Relaxed surfaces of Ni (P63/mmc)

Miller indices refer to the conventional cell with roughly a = 2.5 Å, c = 8.1 Å. A slab's termination, or an adsorbate's site, needn't be the most stable one. Unless it was free, the lattice is the bulk crystal's, which may come from another functional.

A (10-12) slab (Ni24, net moment 17.9 μB), relaxed in r2SCAN:
24
Lattice="2.4576 0 0 0 9.1231 0 0 0 24.0198" pbc="T T F"
Ni 1.229 1.48 7.075
Ni 0 3.572 7.291
Ni 1.229 8.131 7.361
Ni 1.229 5.669 7.644
Ni 0 0.435 8.88
Ni 1.229 2.572 9.167
Ni 0 7.131 9.171
Ni 0 4.702 9.491
Ni 1.229 8.586 10.765
Ni 0 1.591 11.065
Ni 1.229 6.143 11.071
Ni 1.229 3.696 11.371
Ni 0 7.599 12.649
Ni 0 5.152 12.948
Ni 1.229 0.581 12.955
Ni 0 2.709 13.255
Ni 1.229 6.593 14.529
Ni 1.229 4.164 14.849
Ni 0 8.723 14.853
Ni 1.229 1.737 15.14
Ni 0 5.626 16.376
Ni 0 3.164 16.659
Ni 1.229 7.723 16.728
Ni 0 0.692 16.945

A (10-10) slab (Ni20, net moment 15.1 μB), relaxed in r2SCAN:
20
Lattice="2.4576 0 0 0 8.0692 0 0 0 23.9122" pbc="T T F"
Ni 0 6.052 7.134
Ni 1.229 0.014 7.706
Ni 1.229 4.021 7.706
Ni 0 2.017 8.387
Ni 1.229 6.052 9.154
Ni 0 0.012 9.82
Ni 0 4.022 9.82
Ni 1.229 2.017 10.524
Ni 0 6.052 11.268
Ni 1.229 0 11.956
Ni 1.229 4.035 11.956
Ni 0 2.017 12.644
Ni 1.229 6.052 13.388
Ni 0 4.047 14.092
Ni 0 8.057 14.092
Ni 1.229 2.017 14.758
Ni 0 6.052 15.525
Ni 1.229 4.048 16.206
Ni 1.229 8.056 16.206
Ni 0 2.017 16.779

A (0001) slab (Ni8, net moment 5.9 μB), relaxed in r2SCAN with the first 4 atoms held:
8
Lattice="2.4576 0 0 -1.2288 2.1283 0 0 0 28.101" pbc="T T F"
Ni 0 1.419 11.025
Ni 0 0 13.042
Ni 1.229 0.709 15.059
Ni 0 0 17.076
Ni 1.229 0.709 7.02
Ni 0 0 9.005
Ni 0 1.419 19.092
Ni 0 0 21.094

A (10-11) slab (Ni40, net moment 30.2 μB), relaxed in r2SCAN:
40
Lattice="2.4576 0 0 0 16.6903 0 0 0 24.2697" pbc="T T F"
Ni 0 16.67 7.136
Ni 0 14.358 7.92
Ni 0 3.881 8.018
Ni 1.229 5.99 7.955
Ni 1.229 12.261 8.022
Ni 1.229 1.76 8.186
Ni 0 10.181 8.244
Ni 0 7.836 8.953
Ni 1.229 16.143 9.09
Ni 0 5.485 9.918
Ni 1.229 13.842 9.938
Ni 1.229 3.339 10.057
Ni 0 11.698 10.07
Ni 1.229 9.547 10.227
Ni 0 1.221 10.269
Ni 1.229 7.267 11.055
Ni 0 15.592 11.153
Ni 1.229 4.943 11.957
Ni 0 13.275 11.987
Ni 0 2.816 12.135
Ni 1.229 11.161 12.135
Ni 1.229 0.688 12.313
Ni 0 9.046 12.282
Ni 0 6.729 13.117
Ni 1.229 15.055 13.214
Ni 0 4.41 14.001
Ni 1.229 12.775 14.043
Ni 1.229 2.292 14.213
Ni 0 10.623 14.199
Ni 1.229 8.479 14.332
Ni 0 0.146 14.352
Ni 1.229 6.179 15.18
Ni 0 14.485 15.317
Ni 0 12.14 16.026
Ni 1.229 3.872 16.084
Ni 1.229 10.061 16.247
Ni 0 1.75 16.251
Ni 0 7.963 16.35
Ni 1.229 16.332 16.314
Ni 0 5.651 17.133

A (10-11) slab (Ni20, net moment 15.1 μB), relaxed in r2SCAN with the first 8 atoms held:
20
Lattice="2.4576 0 0 1.2288 8.3451 0 0 0 23.4122" pbc="T T F"
Ni 2.458 6.717 10.248
Ni 2.458 4.404 11.106
Ni 1.229 2.273 11.277
Ni 2.458 0.141 11.449
Ni 1.229 6.174 12.306
Ni 1.229 3.861 13.164
Ni 2.458 1.73 13.335
Ni 2.458 7.944 13.507
Ni 2.458 5.467 7.108
Ni 1.229 3.35 7.167
Ni 2.458 1.273 7.402
Ni 1.229 7.291 8.134
Ni 1.229 4.957 9.07
Ni 2.458 2.803 9.214
Ni 1.229 0.655 9.394
Ni 2.458 5.63 14.356
Ni 2.458 3.299 15.237
Ni 1.229 1.174 15.388
Ni 1.229 7.42 15.524
Ni 1.229 5.082 16.295

A (20-23) slab (Ni44, net moment 32.9 μB), relaxed in r2SCAN with the first 16 atoms held:
44
Lattice="2.4576 0 0 1.2288 17.3555 0 0 0 24.4525" pbc="T T F"
Ni 1.229 6.72 10.536
Ni 1.229 0.049 10.948
Ni 2.458 2.186 11.031
Ni 1.229 4.322 11.113
Ni 2.458 15.007 11.525
Ni 2.458 8.335 11.938
Ni 1.229 10.472 12.02
Ni 2.458 12.609 12.103
Ni 2.458 5.937 12.515
Ni 1.229 16.621 12.927
Ni 1.229 1.403 13.01
Ni 2.458 3.539 13.092
Ni 1.229 14.224 13.504
Ni 1.229 7.552 13.917
Ni 2.458 9.689 13.999
Ni 1.229 11.826 14.082
Ni 1.229 1.639 7.071
Ni 2.458 3.735 7.077
Ni 1.229 5.846 7.272
Ni 2.458 16.576 7.624
Ni 2.458 9.95 8.054
Ni 1.229 12.046 8.053
Ni 2.458 14.164 8.176
Ni 2.458 7.544 8.503
Ni 2.458 0.807 8.976
Ni 1.229 2.956 9.045
Ni 2.458 5.112 9.159
Ni 1.229 15.78 9.533
Ni 1.229 9.092 9.956
Ni 2.458 11.25 10.028
Ni 1.229 13.4 10.118
Ni 1.229 5.165 14.507
Ni 2.458 15.831 14.899
Ni 2.458 0.625 14.998
Ni 1.229 2.778 15.067
Ni 2.458 13.437 15.478
Ni 2.458 6.788 15.865
Ni 1.229 8.897 15.971
Ni 2.458 11.024 16.074
Ni 2.458 4.37 16.415
Ni 1.229 15.079 16.839
Ni 2.458 1.935 16.967
Ni 2.458 17.187 16.97
Ni 1.229 12.668 17.34

A (30-32) slab (Ni60, net moment 45.3 μB), relaxed in r2SCAN:
60
Lattice="2.4576 0 0 0 24.5789 0 0 0 24.4608" pbc="T T F"
Ni 0 5.702 7.151
Ni 1.229 3.597 7.36
Ni 0 15.892 7.472
Ni 0 1.551 7.76
Ni 1.229 21.946 7.809
Ni 0 19.852 8.042
Ni 1.229 7.595 8.057
Ni 0 13.643 8.436
Ni 1.229 17.752 8.378
Ni 1.229 11.563 8.721
Ni 0 23.866 8.66
Ni 1.229 5.34 9.142
Ni 0 9.461 9.05
Ni 0 3.22 9.452
Ni 1.229 15.525 9.458
Ni 1.229 1.093 9.791
Ni 0 21.609 9.808
Ni 0 7.226 10.134
Ni 1.229 19.48 10.117
Ni 1.229 13.302 10.49
Ni 0 17.385 10.495
Ni 0 11.184 10.799
Ni 1.229 23.473 10.805
Ni 0 4.966 11.222
Ni 1.229 9.082 11.154
Ni 1.229 2.865 11.549
Ni 0 15.151 11.558
Ni 0 0.767 11.882
Ni 1.229 21.233 11.884
Ni 1.229 6.841 12.23
Ni 0 19.131 12.23
Ni 0 12.916 12.578
Ni 1.229 17.029 12.576
Ni 1.229 10.818 12.912
Ni 0 23.111 12.902
Ni 0 8.717 13.239
Ni 1.229 4.601 13.307
Ni 0 2.499 13.662
Ni 1.229 14.789 13.656
Ni 1.229 0.381 13.971
Ni 0 20.877 13.965
Ni 0 6.457 14.327
Ni 1.229 18.781 14.344
Ni 1.229 12.59 14.67
Ni 0 16.653 14.653
Ni 0 10.463 15.009
Ni 1.229 22.737 15.002
Ni 1.229 8.343 15.319
Ni 0 4.221 15.411
Ni 1.229 2.12 15.74
Ni 0 14.396 15.801
Ni 0 0.04 16.024
Ni 1.229 20.51 16.083
Ni 1.229 6.088 16.404
Ni 0 18.41 16.418
Ni 0 12.132 16.701
Ni 1.229 16.316 16.652
Ni 0 22.37 16.989
Ni 1.229 10.086 17.101
Ni 0 7.981 17.31

A (10-13) slab (Ni56, net moment 41.8 μB), relaxed in r2SCAN:
56
Lattice="2.4576 0 0 0 20.5795 0 0 0 25.6631" pbc="T T F"
Ni 0 0.054 7.123
Ni 0 2.516 7.236
Ni 1.229 12.797 7.255
Ni 1.229 4.514 7.832
Ni 0 14.794 7.843
Ni 1.229 16.774 8.541
Ni 0 6.501 8.563
Ni 1.229 19.218 8.61
Ni 0 8.949 8.706
Ni 1.229 1.137 8.832
Ni 0 11.39 8.768
Ni 0 3.178 9.496
Ni 1.229 13.44 9.49
Ni 1.229 5.209 10.199
Ni 0 15.487 10.196
Ni 1.229 7.666 10.322
Ni 0 17.95 10.289
Ni 1.229 10.116 10.447
Ni 0 20.39 10.477
Ni 1.229 1.853 11.168
Ni 0 12.131 11.158
Ni 1.229 14.147 11.845
Ni 0 3.865 11.86
Ni 0 6.334 12.007
Ni 1.229 16.62 11.993
Ni 0 8.792 12.146
Ni 1.229 19.07 12.126
Ni 0 0.523 12.832
Ni 1.229 10.812 12.832
Ni 1.229 2.554 13.537
Ni 0 12.833 13.517
Ni 1.229 5.004 13.671
Ni 0 15.291 13.656
Ni 1.229 7.477 13.818
Ni 0 17.76 13.803
Ni 0 9.494 14.505
Ni 1.229 19.772 14.495
Ni 0 1.235 15.186
Ni 1.229 11.509 15.216
Ni 1.229 13.959 15.341
Ni 0 3.675 15.374
Ni 0 6.137 15.467
Ni 1.229 16.416 15.464
Ni 1.229 8.184 16.173
Ni 0 18.447 16.167
Ni 1.229 20.487 16.831
Ni 0 10.235 16.895
Ni 0 12.675 16.957
Ni 1.229 2.407 17.053
Ni 1.229 4.85 17.122
Ni 0 15.124 17.1
Ni 0 6.83 17.82
Ni 1.229 17.111 17.831
Ni 1.229 8.828 18.408
Ni 0 19.109 18.427
Ni 0 0.991 18.541

A (20-25) slab (Ni48, net moment 36 μB), relaxed in r2SCAN with the first 19 atoms held:
48
Lattice="2.4576 0 0 1.2288 19.3311 0 0 0 24.2707" pbc="T T F"
Ni 1.229 11.276 10.173
Ni 2.458 18.281 10.544
Ni 2.458 15.816 10.618
Ni 2.458 13.351 10.692
Ni 2.458 1.025 11.062
Ni 1.229 8.03 11.432
Ni 1.229 5.565 11.506
Ni 1.229 3.1 11.58
Ni 2.458 10.105 11.95
Ni 1.229 17.11 12.32
Ni 1.229 14.645 12.394
Ni 1.229 12.179 12.468
Ni 2.458 19.184 12.839
Ni 2.458 6.858 13.209
Ni 2.458 4.393 13.283
Ni 2.458 1.928 13.357
Ni 1.229 8.933 13.727
Ni 2.458 15.938 14.097
Ni 2.458 13.473 14.171
Ni 1.229 1.316 7.076
Ni 2.458 18.17 7.131
Ni 2.458 15.74 7.24
Ni 2.458 3.374 7.502
Ni 1.229 7.899 8.005
Ni 1.229 10.386 7.97
Ni 1.229 5.422 8.052
Ni 2.458 12.432 8.38
Ni 2.458 0.116 8.774
Ni 1.229 14.488 8.878
Ni 1.229 16.983 8.856
Ni 1.229 2.202 9.276
Ni 2.458 6.73 9.711
Ni 2.458 9.176 9.656
Ni 2.458 4.285 9.803
Ni 2.458 11.023 14.246
Ni 1.229 18.017 14.629
Ni 1.229 5.7 14.98
Ni 1.229 0.775 15.132
Ni 1.229 3.221 15.068
Ni 2.458 7.812 15.554
Ni 1.229 14.782 15.834
Ni 1.229 12.309 15.888
Ni 1.229 9.836 15.956
Ni 2.458 16.83 16.398
Ni 2.458 4.498 16.728
Ni 2.458 2.048 16.774
Ni 1.229 18.886 16.823
Ni 1.229 6.524 17.177

A (20-21) slab (Ni40, net moment 30.3 μB), relaxed in r2SCAN with the first 14 atoms held:
40
Lattice="2.4576 0 0 1.2288 16.2781 0 0 0 24.4423" pbc="T T F"
Ni 2.458 13.814 10.243
Ni 1.229 11.722 10.683
Ni 2.458 9.629 11.122
Ni 1.229 15.722 11.21
Ni 1.229 5.536 11.298
Ni 2.458 3.443 11.738
Ni 1.229 1.351 12.177
Ni 2.458 7.443 12.265
Ni 1.229 13.536 12.353
Ni 2.458 11.443 12.793
Ni 1.229 9.351 13.232
Ni 2.458 15.443 13.32
Ni 2.458 5.258 13.408
Ni 1.229 3.165 13.848
Ni 2.458 0.005 7.109
Ni 1.229 6.08 7.212
Ni 2.458 3.991 7.522
Ni 1.229 1.903 7.939
Ni 2.458 8.019 8.057
Ni 1.229 14.068 8.177
Ni 2.458 12.001 8.578
Ni 1.229 9.922 9
Ni 2.458 15.997 9.105
Ni 2.458 5.809 9.215
Ni 1.229 3.705 9.615
Ni 2.458 1.625 10.073
Ni 1.229 7.738 10.148
Ni 2.458 1.057 14.267
Ni 1.229 7.146 14.38
Ni 2.458 13.29 14.457
Ni 1.229 11.179 14.904
Ni 2.458 9.069 15.317
Ni 1.229 4.971 15.526
Ni 1.229 15.143 15.494
Ni 2.458 2.899 15.943
Ni 1.229 0.815 16.278
Ni 2.458 6.864 16.477
Ni 1.229 12.923 16.509
Ni 2.458 10.893 17.011
Ni 1.229 8.795 17.32

A (10-13) slab (Ni28, net moment 21 μB), relaxed in r2SCAN with the first 9 atoms held:
28
Lattice="2.4576 0 0 1.2288 10.2898 0 0 0 25.524" pbc="T T F"
Ni 1.229 1.843 11.163
Ni 2.458 3.865 11.858
Ni 2.458 6.328 11.997
Ni 2.458 8.79 12.136
Ni 2.458 0.523 12.832
Ni 1.229 2.545 13.527
Ni 1.229 5.007 13.666
Ni 1.229 7.47 13.805
Ni 2.458 9.492 14.501
Ni 2.458 0.043 7.117
Ni 2.458 2.504 7.23
Ni 1.229 4.501 7.828
Ni 2.458 6.489 8.553
Ni 2.458 8.924 8.607
Ni 1.229 1.128 8.827
Ni 2.458 3.168 9.492
Ni 1.229 5.198 10.194
Ni 1.229 7.66 10.299
Ni 1.229 10.094 10.474
Ni 2.458 1.217 15.218
Ni 2.458 3.672 15.35
Ni 2.458 6.13 15.464
Ni 1.229 8.178 16.163
Ni 2.458 10.227 16.893
Ni 1.229 2.385 16.959
Ni 1.229 4.841 17.112
Ni 2.458 6.822 17.814
Ni 1.229 8.817 18.403

A (30-31) slab (Ni60, net moment 45.4 μB), relaxed in r2SCAN with the first 23 atoms held:
60
Lattice="2.4576 0 0 1.2288 24.3009 0 0 0 24.9341" pbc="T T F"
Ni 1.229 21.794 10.524
Ni 2.458 15.704 10.7
Ni 1.229 9.613 10.877
Ni 2.458 19.723 11.054
Ni 2.458 5.532 11.23
Ni 2.458 23.742 11.407
Ni 1.229 17.651 11.584
Ni 1.229 3.46 11.76
Ni 2.458 13.57 11.937
Ni 1.229 7.479 12.114
Ni 2.458 1.388 12.29
Ni 1.229 11.498 12.467
Ni 2.458 21.608 12.644
Ni 1.229 15.517 12.82
Ni 2.458 9.426 12.997
Ni 1.229 19.536 13.174
Ni 1.229 5.345 13.35
Ni 1.229 23.555 13.527
Ni 2.458 17.465 13.704
Ni 2.458 3.273 13.88
Ni 1.229 13.383 14.057
Ni 2.458 7.293 14.234
Ni 1.229 1.202 14.411
Ni 2.458 5.904 7.122
Ni 1.229 3.822 7.523
Ni 2.458 13.931 7.828
Ni 1.229 7.869 7.879
Ni 2.458 1.817 8.112
Ni 1.229 11.856 8.228
Ni 2.458 21.958 8.509
Ni 1.229 15.901 8.593
Ni 2.458 9.801 8.742
Ni 1.229 19.886 8.943
Ni 1.229 5.718 9.134
Ni 1.229 23.94 9.22
Ni 2.458 17.836 9.458
Ni 2.458 3.629 9.64
Ni 1.229 13.748 9.839
Ni 2.458 7.682 9.987
Ni 1.229 1.538 10.177
Ni 2.458 11.669 10.336
Ni 2.458 11.328 14.599
Ni 1.229 21.426 14.757
Ni 2.458 15.317 14.95
Ni 1.229 9.247 15.094
Ni 2.458 19.368 15.304
Ni 2.458 5.15 15.482
Ni 2.458 23.373 15.642
Ni 1.229 17.285 15.798
Ni 1.229 3.088 15.994
Ni 2.458 13.196 16.193
Ni 1.229 7.09 16.338
Ni 2.458 1.041 16.485
Ni 1.229 11.14 16.707
Ni 2.458 21.243 16.901
Ni 2.458 9.061 17.104
Ni 1.229 15.133 17.055
Ni 1.229 19.177 17.408
Ni 1.229 23.176 17.647
Ni 2.458 17.106 17.811

A (30-32) slab (Ni60, net moment 45.4 μB), relaxed in r2SCAN with the first 24 atoms held:
60
Lattice="2.4576 0 0 0 24.5789 0 0 0 24.8102" pbc="T T F"
Ni 1.229 13.293 10.484
Ni 0 17.39 10.484
Ni 0 11.184 10.833
Ni 1.229 23.473 10.833
Ni 0 4.978 11.182
Ni 1.229 9.074 11.182
Ni 1.229 2.868 11.532
Ni 0 15.157 11.532
Ni 0 0.758 11.881
Ni 1.229 21.241 11.881
Ni 1.229 6.841 12.23
Ni 0 19.131 12.23
Ni 0 12.925 12.58
Ni 1.229 17.021 12.58
Ni 1.229 10.815 12.929
Ni 0 23.105 12.929
Ni 1.229 4.609 13.278
Ni 0 8.705 13.278
Ni 0 2.499 13.628
Ni 1.229 14.789 13.628
Ni 1.229 0.39 13.977
Ni 0 20.872 13.977
Ni 0 6.473 14.327
Ni 1.229 18.762 14.327
Ni 0 5.711 7.123
Ni 1.229 3.602 7.341
Ni 0 1.553 7.755
Ni 1.229 21.97 7.807
Ni 1.229 7.603 8.047
Ni 0 19.867 8.041
Ni 1.229 17.817 8.447
Ni 0 13.647 8.495
Ni 1.229 11.54 8.743
Ni 0 23.874 8.675
Ni 1.229 5.35 9.111
Ni 0 9.454 9.078
Ni 0 3.226 9.434
Ni 1.229 15.559 9.381
Ni 1.229 1.098 9.79
Ni 0 21.626 9.804
Ni 0 7.231 10.13
Ni 1.229 19.499 10.126
Ni 1.229 12.562 14.669
Ni 0 16.648 14.671
Ni 0 10.465 15.039
Ni 1.229 22.737 15.017
Ni 1.229 8.35 15.35
Ni 0 4.229 15.384
Ni 1.229 2.13 15.718
Ni 0 14.422 15.719
Ni 0 0.043 16.029
Ni 1.229 20.489 16.091
Ni 1.229 6.09 16.403
Ni 0 18.384 16.414
Ni 1.229 16.309 16.728
Ni 0 12.19 16.79
Ni 0 22.357 16.994
Ni 1.229 10.088 17.119
Ni 0 7.987 17.337
Ni 1.229 14.051 17.699

A (11-24) slab (Ni40, net moment 30.2 μB), relaxed in r2SCAN:
40
Lattice="4.2566 0 0 0 9.4483 0 0 0 23.4248" pbc="T T F"
Ni 4.232 2.184 7.092
Ni 0.69 4.548 7.121
Ni 0.024 6.908 7.092
Ni 3.567 9.272 7.121
Ni 2.119 1.537 7.975
Ni 2.818 3.893 8.022
Ni 2.138 6.261 7.975
Ni 1.438 8.618 8.022
Ni 0.016 0.881 9.087
Ni 0.706 3.248 9.118
Ni 4.24 5.605 9.087
Ni 3.55 7.972 9.118
Ni 2.131 0.251 10.123
Ni 2.839 2.605 10.13
Ni 2.126 4.975 10.123
Ni 1.418 7.33 10.13
Ni 0.708 1.965 11.19
Ni 0 4.337 11.197
Ni 3.548 6.689 11.19
Ni 0 9.061 11.197
Ni 2.836 1.341 12.235
Ni 2.128 3.693 12.228
Ni 1.42 6.065 12.235
Ni 2.128 8.417 12.228
Ni 0.711 0.7 13.294
Ni 0.002 3.054 13.302
Ni 3.546 5.424 13.294
Ni 4.254 7.778 13.302
Ni 2.835 0.057 14.307
Ni 2.145 2.424 14.338
Ni 1.422 4.781 14.307
Ni 2.112 7.149 14.338
Ni 4.247 1.769 15.45
Ni 3.567 4.136 15.403
Ni 0.009 6.493 15.45
Ni 0.69 8.86 15.403
Ni 2.104 1.122 16.333
Ni 1.439 3.482 16.304
Ni 2.153 5.846 16.333
Ni 2.818 8.206 16.304

A (10-15) slab (Ni64, net moment 48.5 μB), relaxed in r2SCAN:
64
Lattice="2.4576 0 0 0 26.71 0 0 0 24.2676" pbc="T T F"
Ni 0 2.472 7.103
Ni 1.229 12.327 7.223
Ni 0 25.679 7.196
Ni 0 8.259 7.746
Ni 1.229 21.614 7.756
Ni 1.229 0.732 8.235
Ni 1.229 4.22 8.206
Ni 0 14.109 8.269
Ni 0 17.569 8.278
Ni 0 10.617 8.37
Ni 1.229 23.979 8.354
Ni 1.229 6.553 8.871
Ni 0 19.905 8.865
Ni 1.229 15.86 9.421
Ni 0 2.521 9.47
Ni 1.229 12.411 9.573
Ni 0 25.751 9.576
Ni 1.229 8.945 9.675
Ni 0 22.305 9.677
Ni 0 4.899 10.189
Ni 1.229 18.235 10.2
Ni 1.229 0.837 10.744
Ni 0 14.203 10.755
Ni 0 7.217 10.947
Ni 0 10.717 10.855
Ni 1.229 20.572 10.942
Ni 1.229 24.057 10.861
Ni 1.229 3.188 11.493
Ni 0 16.537 11.487
Ni 1.229 12.487 12.03
Ni 0 25.841 12.021
Ni 1.229 9.014 12.13
Ni 0 22.359 12.137
Ni 1.229 5.532 12.247
Ni 0 18.886 12.238
Ni 0 1.475 12.775
Ni 1.229 14.836 12.781
Ni 0 10.801 13.326
Ni 1.229 24.156 13.321
Ni 0 7.316 13.406
Ni 1.229 20.656 13.413
Ni 0 3.826 13.524
Ni 1.229 17.17 13.512
Ni 0 13.138 14.068
Ni 1.229 26.474 14.079
Ni 1.229 9.068 14.59
Ni 0 22.428 14.592
Ni 1.229 5.622 14.691
Ni 0 18.962 14.695
Ni 1.229 2.142 14.797
Ni 0 15.513 14.847
Ni 1.229 11.468 15.402
Ni 0 24.82 15.397
Ni 0 7.394 15.914
Ni 1.229 20.757 15.898
Ni 0 3.931 16.033
Ni 1.229 13.805 15.99
Ni 1.229 17.265 15.999
Ni 0 0.443 16.062
Ni 0 9.759 16.512
Ni 1.229 23.114 16.522
Ni 0 19.046 17.045
Ni 1.229 5.694 17.072
Ni 1.229 2.191 17.164

A (10-18) slab (Ni48, net moment 36.3 μB), relaxed in r2SCAN:
48
Lattice="2.4576 0 0 0 18.8419 0 0 0 24.6138" pbc="T T F"
Ni 0 1.294 7.122
Ni 1.229 5.362 7.403
Ni 1.229 14.795 7.415
Ni 0 9.458 7.7
Ni 1.229 18.224 7.908
Ni 0 3.472 8.163
Ni 0 12.874 8.197
Ni 1.229 7.553 8.479
Ni 0 16.342 8.802
Ni 1.229 1.555 9.122
Ni 1.229 10.975 9.085
Ni 0 5.64 9.43
Ni 1.229 14.367 9.712
Ni 0 9.039 10.041
Ni 0 18.448 10.029
Ni 1.229 3.677 10.33
Ni 0 12.438 10.644
Ni 1.229 7.111 10.947
Ni 1.229 16.522 10.93
Ni 0 1.761 11.243
Ni 1.229 10.546 11.569
Ni 0 5.179 11.84
Ni 0 14.598 11.837
Ni 1.229 18.676 12.16
Ni 0 8.61 12.454
Ni 1.229 3.265 12.774
Ni 1.229 12.687 12.777
Ni 0 16.74 13.045
Ni 1.229 6.683 13.371
Ni 0 1.333 13.667
Ni 0 10.763 13.684
Ni 1.229 14.848 13.97
Ni 0 4.767 14.283
Ni 1.229 8.837 14.585
Ni 1.229 18.247 14.573
Ni 0 12.919 14.902
Ni 1.229 2.803 15.184
Ni 0 6.889 15.492
Ni 0 16.311 15.528
Ni 1.229 10.944 15.812
Ni 0 0.89 16.135
Ni 1.229 14.412 16.417
Ni 1.229 4.972 16.451
Ni 0 9.062 16.705
Ni 1.229 17.827 16.913
Ni 0 3.081 17.211
Ni 0 12.49 17.199
Ni 1.229 7.149 17.492
